Relaxed structures from a DFT study of these cases:
- a 2-atom Cu cluster on β-Si3N4(0001) with 6.0 Si-H and 6.0 NH per nm²
- a single Cu adatom on β-Si3N4(0001) with 6.0 Si-H and 6.0 NH per nm²
- a 3-atom Cu cluster on β-Si3N4(0001) with 6.0 Si-H and 6.0 NH per nm²
- a 4-atom Cu cluster on β-Si3N4(0001) with 6.0 Si-H and 6.0 NH per nm²
- a 5-atom Cu cluster on β-Si3N4(0001) with 6.0 Si-H and 6.0 NH per nm²
- a 6-atom Cu cluster on β-Si3N4(0001) with 6.0 Si-H and 6.0 NH per nm²

They can include metastable forms and reference structures, such as a clean host or a free molecule. Learned potentials proposed many of the starting structures, and made any amorphous part.

A slab (Cu5H36N60Si45, net moment 1 μB), relaxed in r2SCAN+rVV10 with the first 60 atoms held:
146
Lattice="13.1581 0 0 -6.5791 11.3953 0 0 0 26.7" pbc="T T F"
H 10.907 0.976 2
H 6.859 1.36 2
H 1.971 1.461 2
H 4.328 4.775 2
H 0.28 5.159 2
H 8.55 5.26 2
H -2.251 8.573 2
H 6.859 8.957 2
H 1.971 9.058 2
H 4.547 1.866 2.36
H -0.658 2.726 2.36
H 9.269 3.005 2.36
H -2.032 5.664 2.36
H 5.922 6.525 2.36
H 2.69 6.803 2.36
H 4.547 9.463 2.36
H -0.657 10.323 2.36
H -3.889 10.601 2.36
N 8.772 0 3.197
Si 10.487 0.212 3.197
Si 7.731 1.379 3.197
Si 1.52 2.207 3.197
N -0.204 2.392 3.197
N 4.609 2.426 3.197
N 8.752 2.779 3.197
N 2.193 3.798 3.197
Si 3.908 4.011 3.197
Si 1.152 5.177 3.197
Si 8.099 6.006 3.197
N -1.97 6.225 3.197
N 6.376 6.19 3.197
N 2.173 6.577 3.197
N -4.386 7.597 3.197
Si -2.672 7.809 3.197
Si 7.731 8.975 3.197
Si 1.52 9.804 3.197
N -0.204 9.989 3.197
N 4.609 10.023 3.197
N -4.406 10.375 3.197
N 4.386 0 4.649
N 10.985 1.02 4.649
N 1.97 1.372 4.649
N 6.782 1.406 4.649
Si 5.059 1.591 4.649
Si -1.152 2.42 4.649
Si 9.251 3.586 4.649
N -2.193 3.798 4.649
N 4.406 4.818 4.649
N 0.203 5.205 4.649
N 8.549 5.171 4.649
Si -1.52 5.39 4.649
Si 5.427 6.218 4.649
Si 2.672 7.384 4.649
N 4.386 7.597 4.649
N -2.173 8.617 4.649
N 1.97 8.969 4.649
N 6.782 9.003 4.649
Si 5.059 9.188 4.649
Si -1.152 10.017 4.649
Si -3.908 11.183 4.649
Si 10.489 0.203 6.096
Si 7.738 1.385 6.096
Si 1.508 2.21 6.097
N -0.22 2.402 6.106
N 4.614 2.412 6.103
N 8.761 2.791 6.104
N 2.191 3.8 6.116
Si 3.91 3.997 6.096
Si 1.162 5.186 6.091
Si 8.088 6.01 6.094
N -1.962 6.209 6.106
N 6.361 6.188 6.106
N 2.181 6.592 6.103
N -4.383 7.596 6.116
Si -2.667 7.797 6.09
Si 7.74 8.983 6.094
Si 1.509 9.808 6.096
N -0.217 9.989 6.096
N 4.617 10.011 6.105
N -4.398 10.386 6.102
N 2.194 11.394 6.108
N 10.962 1.029 7.532
N 1.976 1.386 7.534
N 6.793 1.392 7.532
N 4.384 4.812 7.537
N 0.211 5.199 7.539
N 8.564 5.191 7.536
N -2.167 8.603 7.528
N 1.971 8.983 7.543
N 6.795 8.978 7.533
Si 5.077 1.586 7.569
Si -1.162 2.41 7.573
Si 9.236 3.597 7.571
Si -1.503 5.388 7.566
Si 5.411 6.199 7.567
Si 2.669 7.406 7.562
Si 5.082 9.19 7.569
Si -1.159 10.011 7.558
Si -3.919 11.195 7.57
N -2.198 3.808 7.693
N 4.387 7.599 7.674
N -2.197 11.393 7.663
N 2.148 6.52 8.939
N -0.14 10.024 8.931
Si 10.484 0.257 9.01
Si 7.695 1.346 9.016
Si 1.558 2.18 9.017
N -0.146 2.375 8.954
N 4.604 2.474 8.958
N 8.694 2.742 8.954
Si 3.909 4.035 9.016
Si 1.152 5.131 8.99
Si 8.114 5.986 9.007
N 6.416 6.152 8.958
N -1.96 6.292 9.003
Si -2.711 7.877 8.997
Si 7.7 8.947 9.011
Si 1.555 9.815 9.012
N 4.62 10.095 8.95
N -4.449 10.329 8.951
N 8.762 7.58 9.145
N 8.783 0.004 9.15
N 2.198 3.784 9.158
H -2.394 5.663 9.676
H 4.569 1.913 9.804
H -0.614 2.62 9.817
H 9.189 2.979 9.805
H 5.958 6.457 9.807
H 2.647 6.746 9.791
H 4.613 9.56 9.809
H -0.583 10.389 9.778
H -3.917 10.539 9.796
H -2.375 8.835 10.117
H 2.226 8.977 10.136
H 10.956 1.044 10.169
H 6.785 1.35 10.18
H 1.996 1.38 10.178
H 4.368 4.825 10.177
H 0.228 5.143 10.212
H 8.586 5.191 10.164
H 6.785 8.948 10.171
Cu -0.342 6.764 10.441
Cu 0.983 8.587 11.163
Cu -1.31 8.667 11.482
Cu -2.29 10.708 12.055
Cu 0.008 10.423 12.321

A slab (Cu5H36N60Si45, net moment 1 μB), relaxed in r2SCAN+rVV10 with the first 60 atoms held:
146
Lattice="13.1581 0 0 -6.5791 11.3953 0 0 0 26.7" pbc="T T F"
H 10.907 0.976 2
H 6.859 1.36 2
H 1.971 1.461 2
H 4.328 4.775 2
H 0.28 5.159 2
H 8.55 5.26 2
H -2.251 8.573 2
H 6.859 8.957 2
H 1.971 9.058 2
H 4.547 1.866 2.36
H -0.658 2.726 2.36
H 9.269 3.005 2.36
H -2.032 5.664 2.36
H 5.922 6.525 2.36
H 2.69 6.803 2.36
H 4.547 9.463 2.36
H -0.657 10.323 2.36
H -3.889 10.601 2.36
N 8.772 0 3.197
Si 10.487 0.212 3.197
Si 7.731 1.379 3.197
Si 1.52 2.207 3.197
N -0.204 2.392 3.197
N 4.609 2.426 3.197
N 8.752 2.779 3.197
N 2.193 3.798 3.197
Si 3.908 4.011 3.197
Si 1.152 5.177 3.197
Si 8.099 6.006 3.197
N -1.97 6.225 3.197
N 6.376 6.19 3.197
N 2.173 6.577 3.197
N -4.386 7.597 3.197
Si -2.672 7.809 3.197
Si 7.731 8.975 3.197
Si 1.52 9.804 3.197
N -0.204 9.989 3.197
N 4.609 10.023 3.197
N -4.406 10.375 3.197
N 4.386 0 4.649
N 10.985 1.02 4.649
N 1.97 1.372 4.649
N 6.782 1.406 4.649
Si 5.059 1.591 4.649
Si -1.152 2.42 4.649
Si 9.251 3.586 4.649
N -2.193 3.798 4.649
N 4.406 4.818 4.649
N 0.203 5.205 4.649
N 8.549 5.171 4.649
Si -1.52 5.39 4.649
Si 5.427 6.218 4.649
Si 2.672 7.384 4.649
N 4.386 7.597 4.649
N -2.173 8.617 4.649
N 1.97 8.969 4.649
N 6.782 9.003 4.649
Si 5.059 9.188 4.649
Si -1.152 10.017 4.649
Si -3.908 11.183 4.649
N 8.772 0.001 6.104
Si 10.489 0.2 6.089
Si 7.739 1.385 6.091
Si 1.51 2.212 6.095
N -0.218 2.394 6.104
N 4.616 2.413 6.104
N 8.76 2.791 6.107
N 2.194 3.797 6.111
Si 3.91 4 6.096
Si 1.161 5.183 6.095
Si 8.087 6.011 6.094
N -1.961 6.213 6.105
N 6.361 6.188 6.103
N 2.184 6.585 6.101
N -4.385 7.596 6.108
Si -2.67 7.799 6.095
Si 7.741 8.981 6.094
Si 1.508 9.807 6.091
N -0.219 9.996 6.107
N 4.617 10.01 6.104
N -4.4 10.389 6.104
N 10.97 1.025 7.531
N 1.976 1.39 7.536
N 6.783 1.391 7.537
N 4.39 4.812 7.538
N 0.216 5.185 7.536
N 8.561 5.193 7.534
N -2.2 8.622 7.534
N 1.984 8.979 7.521
N 6.795 8.978 7.532
Si 5.064 1.592 7.572
Si -1.157 2.413 7.569
Si 9.245 3.612 7.565
Si -1.498 5.395 7.571
Si 5.421 6.198 7.572
Si 2.667 7.394 7.567
Si 5.083 9.175 7.563
Si -1.168 10.005 7.57
Si -3.924 11.197 7.571
N 4.378 0.003 7.68
N -2.191 3.802 7.682
N 4.389 7.591 7.674
N 4.622 10.079 8.949
Si 10.481 0.221 8.973
Si 7.726 1.353 8.975
Si 1.556 2.197 9.011
N -0.153 2.36 8.962
N 4.606 2.486 8.966
N 8.694 2.753 8.952
Si 3.896 4.053 9.016
Si 1.126 5.152 9.014
Si 8.14 5.998 9.012
N 6.435 6.162 8.956
N -1.973 6.295 8.953
N 2.124 6.544 8.956
Si -2.687 7.853 9.009
Si 7.695 8.945 9.015
Si 1.552 9.768 8.997
N -0.148 9.962 8.951
N -4.467 10.34 8.955
N 2.196 11.385 9.054
N 2.191 3.797 9.158
N -4.388 7.599 9.158
H 4.439 1.9 9.775
H -0.592 2.734 9.795
H 9.151 3.014 9.817
H -1.999 5.75 9.805
H 5.98 6.499 9.796
H 2.632 6.78 9.802
H 4.572 9.551 9.819
H -0.619 10.098 9.837
H -3.982 10.591 9.807
H 10.956 1.095 10.17
H 2.01 1.395 10.169
H 6.812 1.361 10.23
H 4.357 4.847 10.174
H 0.206 5.163 10.172
H 8.594 5.194 10.168
H -2.215 8.639 10.17
H 2.013 9.009 10.179
H 6.773 8.958 10.175
Cu 7.765 0.581 11.443
Cu 10.157 0.408 11.487
Cu 4.575 9.869 12.434
Cu 3.125 8.091 12.546
Cu 2.244 10.241 12.543

A slab (Cu5H36N60Si45, net moment 1 μB), relaxed in PBEsol with the first 60 atoms held:
146
Lattice="13.1581 0 0 -6.5791 11.3953 0 0 0 26.7" pbc="T T F"
H 10.907 0.976 2
H 6.859 1.36 2
H 1.971 1.461 2
H 4.328 4.775 2
H 0.28 5.159 2
H 8.55 5.26 2
H -2.251 8.573 2
H 6.859 8.957 2
H 1.971 9.058 2
H 4.547 1.866 2.36
H -0.658 2.726 2.36
H 9.269 3.005 2.36
H -2.032 5.664 2.36
H 5.922 6.525 2.36
H 2.69 6.803 2.36
H 4.547 9.463 2.36
H -0.657 10.323 2.36
H -3.889 10.601 2.36
N 8.772 0 3.197
Si 10.487 0.212 3.197
Si 7.731 1.379 3.197
Si 1.52 2.207 3.197
N -0.204 2.392 3.197
N 4.609 2.426 3.197
N 8.752 2.779 3.197
N 2.193 3.798 3.197
Si 3.908 4.011 3.197
Si 1.152 5.177 3.197
Si 8.099 6.006 3.197
N -1.97 6.225 3.197
N 6.376 6.19 3.197
N 2.173 6.577 3.197
N -4.386 7.597 3.197
Si -2.672 7.809 3.197
Si 7.731 8.975 3.197
Si 1.52 9.804 3.197
N -0.204 9.989 3.197
N 4.609 10.023 3.197
N -4.406 10.375 3.197
N 4.386 0 4.649
N 10.985 1.02 4.649
N 1.97 1.372 4.649
N 6.782 1.406 4.649
Si 5.059 1.591 4.649
Si -1.152 2.42 4.649
Si 9.251 3.586 4.649
N -2.193 3.798 4.649
N 4.406 4.818 4.649
N 0.203 5.205 4.649
N 8.549 5.171 4.649
Si -1.52 5.39 4.649
Si 5.427 6.218 4.649
Si 2.672 7.384 4.649
N 4.386 7.597 4.649
N -2.173 8.617 4.649
N 1.97 8.969 4.649
N 6.782 9.003 4.649
Si 5.059 9.188 4.649
Si -1.152 10.017 4.649
Si -3.908 11.183 4.649
N 8.773 0.002 6.114
Si 10.491 0.206 6.1
Si 7.735 1.382 6.098
Si 1.514 2.208 6.102
N -0.216 2.398 6.108
N 4.61 2.414 6.108
N 8.761 2.789 6.113
N 2.193 3.797 6.123
Si 3.909 4.006 6.103
Si 1.155 5.179 6.102
Si 8.092 6.008 6.101
N -1.964 6.214 6.11
N 6.363 6.189 6.108
N 2.186 6.58 6.107
N -4.385 7.596 6.119
Si -2.67 7.804 6.101
Si 7.736 8.979 6.101
Si 1.515 9.804 6.099
N -0.216 9.998 6.112
N 4.616 10.011 6.109
N -4.4 10.386 6.108
N 10.982 1.028 7.547
N 1.974 1.383 7.546
N 6.774 1.393 7.545
N 4.394 4.816 7.548
N 0.211 5.186 7.547
N 8.562 5.188 7.545
N -2.199 8.627 7.543
N 1.99 8.972 7.531
N 6.791 8.978 7.543
Si 5.051 1.597 7.583
Si -1.144 2.42 7.584
Si 9.245 3.602 7.579
Si -1.507 5.401 7.584
Si 5.431 6.203 7.584
Si 2.668 7.381 7.58
Si 5.074 9.179 7.575
Si -1.16 10.011 7.582
Si -3.925 11.185 7.583
N 4.377 0.002 7.698
N -2.191 3.803 7.705
N 4.389 7.589 7.691
Si 10.485 0.229 8.997
Si 7.712 1.348 8.991
Si 1.57 2.193 9.029
N -0.145 2.37 8.987
N 4.602 2.487 8.988
N 8.69 2.749 8.975
Si 3.9 4.066 9.036
Si 1.117 5.151 9.032
Si 8.149 5.991 9.031
N 6.438 6.165 8.98
N -1.978 6.3 8.975
N 2.121 6.546 8.983
Si -2.688 7.867 9.027
Si 7.683 8.939 9.034
Si 1.56 9.759 9.014
N -0.145 9.954 8.973
N 4.62 10.077 8.972
N -4.466 10.332 8.977
N 2.194 11.383 9.046
N 2.193 3.801 9.191
N 8.769 7.598 9.194
H 4.438 1.891 9.803
H -0.569 2.824 9.799
H 9.163 3.001 9.845
H -2.022 5.74 9.828
H 5.977 6.518 9.822
H 2.597 6.824 9.848
H 4.544 9.54 9.848
H -3.961 10.579 9.83
H -0.628 10.032 9.87
H 10.953 1.109 10.226
H 2.035 1.37 10.185
H 6.758 1.383 10.249
H 4.384 4.87 10.192
H 0.174 5.161 10.189
H 8.607 5.166 10.188
H -2.202 8.67 10.188
H 2.029 9.001 10.219
H 6.743 8.96 10.197
Cu 10.076 0.352 11.448
Cu 7.676 0.501 11.362
Cu 4.476 9.784 12.351
Cu 2.146 10.107 12.383
Cu 3.067 7.993 12.663

A slab (Cu5H36N60Si45, net moment 1 μB), relaxed in rev-vdW-DF2 with the first 60 atoms held:
146
Lattice="13.1581 0 0 -6.5791 11.3953 0 0 0 26.7" pbc="T T F"
H 10.907 0.976 2
H 6.859 1.36 2
H 1.971 1.461 2
H 4.328 4.775 2
H 0.28 5.159 2
H 8.55 5.26 2
H -2.251 8.573 2
H 6.859 8.957 2
H 1.971 9.058 2
H 4.547 1.866 2.36
H -0.658 2.726 2.36
H 9.269 3.005 2.36
H -2.032 5.664 2.36
H 5.922 6.525 2.36
H 2.69 6.803 2.36
H 4.547 9.463 2.36
H -0.657 10.323 2.36
H -3.889 10.601 2.36
N 8.772 0 3.197
Si 10.487 0.212 3.197
Si 7.731 1.379 3.197
Si 1.52 2.207 3.197
N -0.204 2.392 3.197
N 4.609 2.426 3.197
N 8.752 2.779 3.197
N 2.193 3.798 3.197
Si 3.908 4.011 3.197
Si 1.152 5.177 3.197
Si 8.099 6.006 3.197
N -1.97 6.225 3.197
N 6.376 6.19 3.197
N 2.173 6.577 3.197
N -4.386 7.597 3.197
Si -2.672 7.809 3.197
Si 7.731 8.975 3.197
Si 1.52 9.804 3.197
N -0.204 9.989 3.197
N 4.609 10.023 3.197
N -4.406 10.375 3.197
N 4.386 0 4.649
N 10.985 1.02 4.649
N 1.97 1.372 4.649
N 6.782 1.406 4.649
Si 5.059 1.591 4.649
Si -1.152 2.42 4.649
Si 9.251 3.586 4.649
N -2.193 3.798 4.649
N 4.406 4.818 4.649
N 0.203 5.205 4.649
N 8.549 5.171 4.649
Si -1.52 5.39 4.649
Si 5.427 6.218 4.649
Si 2.672 7.384 4.649
N 4.386 7.597 4.649
N -2.173 8.617 4.649
N 1.97 8.969 4.649
N 6.782 9.003 4.649
Si 5.059 9.188 4.649
Si -1.152 10.017 4.649
Si -3.908 11.183 4.649
N 8.772 0.001 6.122
Si 10.491 0.206 6.104
Si 7.734 1.385 6.104
Si 1.513 2.207 6.109
N -0.218 2.395 6.114
N 4.614 2.413 6.114
N 8.762 2.791 6.117
N 2.193 3.797 6.127
Si 3.911 4.007 6.11
Si 1.155 5.182 6.11
Si 8.091 6.006 6.109
N -1.961 6.212 6.116
N 6.36 6.189 6.115
N 2.185 6.585 6.115
N -4.385 7.596 6.124
Si -2.667 7.804 6.109
Si 7.734 8.981 6.108
Si 1.512 9.802 6.106
N -0.219 9.995 6.117
N 4.617 10.01 6.116
N -4.4 10.389 6.114
N 1.983 8.98 7.548
N 10.973 1.025 7.556
N 1.971 1.388 7.562
N 6.782 1.39 7.557
Si 5.059 1.596 7.591
Si -1.148 2.415 7.592
Si 9.243 3.604 7.588
N 4.391 4.812 7.563
N 0.216 5.187 7.563
N 8.559 5.191 7.56
Si -1.503 5.401 7.594
Si 5.428 6.202 7.595
Si 2.664 7.388 7.593
N -2.197 8.619 7.56
N 6.795 8.982 7.558
Si 5.078 9.185 7.588
Si -1.16 10.006 7.591
Si -3.926 11.19 7.593
N 4.378 0.001 7.701
N -2.191 3.802 7.708
N 4.388 7.593 7.7
Si 10.48 0.237 9.018
Si 7.711 1.352 9.015
N -0.154 2.361 9.003
N 4.608 2.481 9.001
N 8.697 2.751 8.991
N 6.432 6.162 8.996
N -1.971 6.293 8.994
N 2.12 6.553 9.002
Si 1.558 9.765 9.039
N -0.149 9.967 8.989
N 4.621 10.084 8.991
N -4.462 10.34 8.994
Si 1.562 2.19 9.053
Si 3.903 4.058 9.056
Si 1.118 5.155 9.056
Si 8.143 5.988 9.054
Si -2.681 7.861 9.052
Si 7.688 8.944 9.055
N 2.192 11.389 9.108
N 2.192 3.798 9.205
N -4.387 7.597 9.205
H 4.472 1.889 9.823
H -0.594 2.779 9.825
H -2.002 5.734 9.847
H 5.966 6.489 9.844
H -3.967 10.598 9.848
H 9.169 3.012 9.859
H 2.59 6.837 9.865
H 4.579 9.547 9.863
H -0.629 10.134 9.875
H 10.945 1.094 10.232
H 2.02 1.379 10.213
H 4.388 4.845 10.217
H 0.188 5.162 10.217
H 8.596 5.174 10.214
H -2.202 8.656 10.215
H 2.021 8.998 10.22
H 6.761 8.963 10.22
H 6.786 1.368 10.262
Cu 10.113 0.416 11.596
Cu 7.699 0.653 11.611
Cu 4.5 9.853 12.595
Cu 2.159 10.313 12.765
Cu 2.982 8.135 13.052

A slab (Cu5H36N60Si45, net moment 1 μB), relaxed in PBEsol with the first 60 atoms held:
146
Lattice="13.1581 0 0 -6.5791 11.3953 0 0 0 26.7" pbc="T T F"
H 10.907 0.976 2
H 6.859 1.36 2
H 1.971 1.461 2
H 4.328 4.775 2
H 0.28 5.159 2
H 8.55 5.26 2
H -2.251 8.573 2
H 6.859 8.957 2
H 1.971 9.058 2
H 4.547 1.866 2.36
H -0.658 2.726 2.36
H 9.269 3.005 2.36
H -2.032 5.664 2.36
H 5.922 6.525 2.36
H 2.69 6.803 2.36
H 4.547 9.463 2.36
H -0.657 10.323 2.36
H -3.889 10.601 2.36
N 8.772 0 3.197
Si 10.487 0.212 3.197
Si 7.731 1.379 3.197
Si 1.52 2.207 3.197
N -0.204 2.392 3.197
N 4.609 2.426 3.197
N 8.752 2.779 3.197
N 2.193 3.798 3.197
Si 3.908 4.011 3.197
Si 1.152 5.177 3.197
Si 8.099 6.006 3.197
N -1.97 6.225 3.197
N 6.376 6.19 3.197
N 2.173 6.577 3.197
N -4.386 7.597 3.197
Si -2.672 7.809 3.197
Si 7.731 8.975 3.197
Si 1.52 9.804 3.197
N -0.204 9.989 3.197
N 4.609 10.023 3.197
N -4.406 10.375 3.197
N 4.386 0 4.649
N 10.985 1.02 4.649
N 1.97 1.372 4.649
N 6.782 1.406 4.649
Si 5.059 1.591 4.649
Si -1.152 2.42 4.649
Si 9.251 3.586 4.649
N -2.193 3.798 4.649
N 4.406 4.818 4.649
N 0.203 5.205 4.649
N 8.549 5.171 4.649
Si -1.52 5.39 4.649
Si 5.427 6.218 4.649
Si 2.672 7.384 4.649
N 4.386 7.597 4.649
N -2.173 8.617 4.649
N 1.97 8.969 4.649
N 6.782 9.003 4.649
Si 5.059 9.188 4.649
Si -1.152 10.017 4.649
Si -3.908 11.183 4.649
N 8.775 -0.001 6.124
Si 10.49 0.208 6.103
Si 7.732 1.378 6.1
Si 1.515 2.207 6.104
N -0.213 2.391 6.103
N 4.61 2.417 6.108
N 8.751 2.788 6.104
N 2.187 3.803 6.131
Si 3.906 4.008 6.104
Si 1.15 5.186 6.107
Si 8.101 6.012 6.099
N -1.971 6.213 6.113
N 6.368 6.189 6.111
N 2.182 6.588 6.112
N -4.383 7.602 6.113
Si -2.668 7.81 6.101
Si 7.734 8.981 6.1
Si 1.517 9.805 6.102
N -0.213 9.988 6.107
N 4.615 10.012 6.111
N -4.396 10.383 6.11
N 10.969 1.029 7.548
N 1.994 1.382 7.542
N 6.779 1.362 7.535
N 4.387 4.829 7.545
N 8.605 5.198 7.542
N -2.188 8.629 7.544
N 1.99 8.985 7.545
N 6.785 8.979 7.541
Si 5.066 1.594 7.578
Si -1.139 2.41 7.581
Si 9.237 3.578 7.577
N 0.2 5.204 7.561
Si -1.524 5.372 7.573
Si 5.431 6.209 7.583
Si 2.668 7.391 7.583
Si 5.069 9.198 7.585
Si -1.145 10.013 7.582
Si -3.911 11.185 7.582
N 10.96 3.786 7.66
N 4.391 7.6 7.707
N -2.191 11.394 7.7
Si 10.466 0.273 9.023
Si 7.674 1.343 9.025
Si 1.576 2.186 9.026
N -0.124 2.396 8.958
N 4.617 2.496 8.973
N 8.652 2.75 8.959
Si 3.914 4.063 9.031
Si 1.137 5.128 9.029
Si 8.158 5.984 9.02
N 6.449 6.148 8.976
N -1.956 6.267 9.049
N 2.121 6.538 8.978
Si -2.69 7.884 9.03
Si 7.691 8.935 9.02
Si 1.578 9.788 9.029
N -0.136 9.951 8.979
N 4.606 10.104 8.983
N -4.452 10.322 8.972
N -4.38 7.589 9.15
N 8.77 0.007 9.19
N 2.211 3.792 9.194
H -1.088 6.352 9.608
H 4.592 1.941 9.83
H -0.56 2.833 9.809
H 5.98 6.408 9.845
H 2.621 6.786 9.834
H 4.531 9.534 9.828
H -0.59 10.307 9.822
H -4.043 10.647 9.849
H 9.089 3.067 9.854
H 10.96 1.102 10.23
H 6.738 1.345 10.185
H 2.034 1.361 10.182
H 4.398 4.866 10.191
H -2.16 8.631 10.2
H 6.772 8.94 10.192
H 2.039 8.97 10.188
H 0.195 5.141 10.254
H 8.573 5.144 10.264
Cu -2.9 5.201 10.518
Cu 10.838 2.685 11.02
Cu -0.959 4.503 11.689
Cu 9.961 4.199 12.568
Cu -2.191 6.325 12.567

A slab (Cu5H36N60Si45, net moment 1 μB), relaxed in rev-vdW-DF2 with the first 60 atoms held:
146
Lattice="13.1581 0 0 -6.5791 11.3953 0 0 0 26.7" pbc="T T F"
H 10.907 0.976 2
H 6.859 1.36 2
H 1.971 1.461 2
H 4.328 4.775 2
H 0.28 5.159 2
H 8.55 5.26 2
H -2.251 8.573 2
H 6.859 8.957 2
H 1.971 9.058 2
H 4.547 1.866 2.36
H -0.658 2.726 2.36
H 9.269 3.005 2.36
H -2.032 5.664 2.36
H 5.922 6.525 2.36
H 2.69 6.803 2.36
H 4.547 9.463 2.36
H -0.657 10.323 2.36
H -3.889 10.601 2.36
N 8.772 0 3.197
Si 10.487 0.212 3.197
Si 7.731 1.379 3.197
Si 1.52 2.207 3.197
N -0.204 2.392 3.197
N 4.609 2.426 3.197
N 8.752 2.779 3.197
N 2.193 3.798 3.197
Si 3.908 4.011 3.197
Si 1.152 5.177 3.197
Si 8.099 6.006 3.197
N -1.97 6.225 3.197
N 6.376 6.19 3.197
N 2.173 6.577 3.197
N -4.386 7.597 3.197
Si -2.672 7.809 3.197
Si 7.731 8.975 3.197
Si 1.52 9.804 3.197
N -0.204 9.989 3.197
N 4.609 10.023 3.197
N -4.406 10.375 3.197
N 4.386 0 4.649
N 10.985 1.02 4.649
N 1.97 1.372 4.649
N 6.782 1.406 4.649
Si 5.059 1.591 4.649
Si -1.152 2.42 4.649
Si 9.251 3.586 4.649
N -2.193 3.798 4.649
N 4.406 4.818 4.649
N 0.203 5.205 4.649
N 8.549 5.171 4.649
Si -1.52 5.39 4.649
Si 5.427 6.218 4.649
Si 2.672 7.384 4.649
N 4.386 7.597 4.649
N -2.173 8.617 4.649
N 1.97 8.969 4.649
N 6.782 9.003 4.649
Si 5.059 9.188 4.649
Si -1.152 10.017 4.649
Si -3.908 11.183 4.649
N 8.775 -0.001 6.125
Si 10.493 0.208 6.109
Si 7.732 1.381 6.107
Si 1.512 2.204 6.111
N -0.218 2.392 6.111
N 4.613 2.413 6.114
N 8.752 2.791 6.11
N 2.188 3.801 6.133
Si 3.909 4.006 6.11
Si 1.151 5.188 6.112
Si 8.098 6.01 6.105
N -1.967 6.21 6.121
N 6.366 6.187 6.117
N 2.182 6.59 6.116
N -4.384 7.601 6.119
Si -2.666 7.808 6.107
Si 7.734 8.984 6.106
Si 1.515 9.804 6.109
N -0.216 9.987 6.114
N 4.619 10.011 6.116
N -4.396 10.387 6.115
N 10.968 1.024 7.561
N 1.981 1.383 7.56
N 6.787 1.368 7.552
Si 5.072 1.593 7.589
Si -1.145 2.408 7.593
Si 9.235 3.583 7.587
N 4.387 4.82 7.559
N 0.208 5.206 7.573
N 8.598 5.202 7.555
Si -1.515 5.375 7.588
Si 5.425 6.204 7.59
Si 2.667 7.396 7.591
N -2.191 8.622 7.556
N 1.986 8.988 7.56
N 6.793 8.981 7.556
Si 5.075 9.197 7.594
Si -1.148 10.008 7.591
Si -3.915 11.188 7.593
N 10.959 3.792 7.677
N 4.392 7.6 7.705
N -2.192 11.393 7.704
Si 10.475 0.266 9.046
Si 7.682 1.35 9.049
N -0.138 2.395 8.982
N 4.623 2.488 8.992
N 8.665 2.755 8.978
Si 1.143 5.133 9.05
Si 8.141 5.978 9.039
N 6.434 6.148 8.993
N 2.129 6.543 8.99
Si -2.692 7.88 9.048
Si 7.694 8.936 9.043
N -0.144 9.945 8.995
N 4.614 10.095 8.998
N -4.449 10.324 8.99
Si 1.565 2.184 9.053
Si 3.918 4.055 9.054
N -1.928 6.272 9.081
Si 1.571 9.786 9.052
N 8.772 0.004 9.201
N 2.212 3.789 9.201
N 8.777 7.58 9.166
H -1.034 6.418 9.576
H 4.601 1.932 9.847
H -0.584 2.798 9.828
H 2.625 6.797 9.845
H 4.558 9.53 9.846
H -0.604 10.288 9.841
H 9.143 3.033 9.855
H 5.966 6.422 9.858
H -4.005 10.623 9.859
H 10.946 1.096 10.238
H 6.755 1.349 10.211
H 2.017 1.368 10.211
H 4.392 4.851 10.216
H 0.223 5.165 10.237
H 8.623 5.163 10.234
H -2.18 8.642 10.211
H 6.784 8.935 10.217
H 2.027 8.977 10.213
Cu -2.742 5.183 10.645
Cu 10.851 2.673 11.303
Cu -1.015 4.493 12.141
Cu 9.749 4.265 12.683
Cu -2.334 6.404 12.745
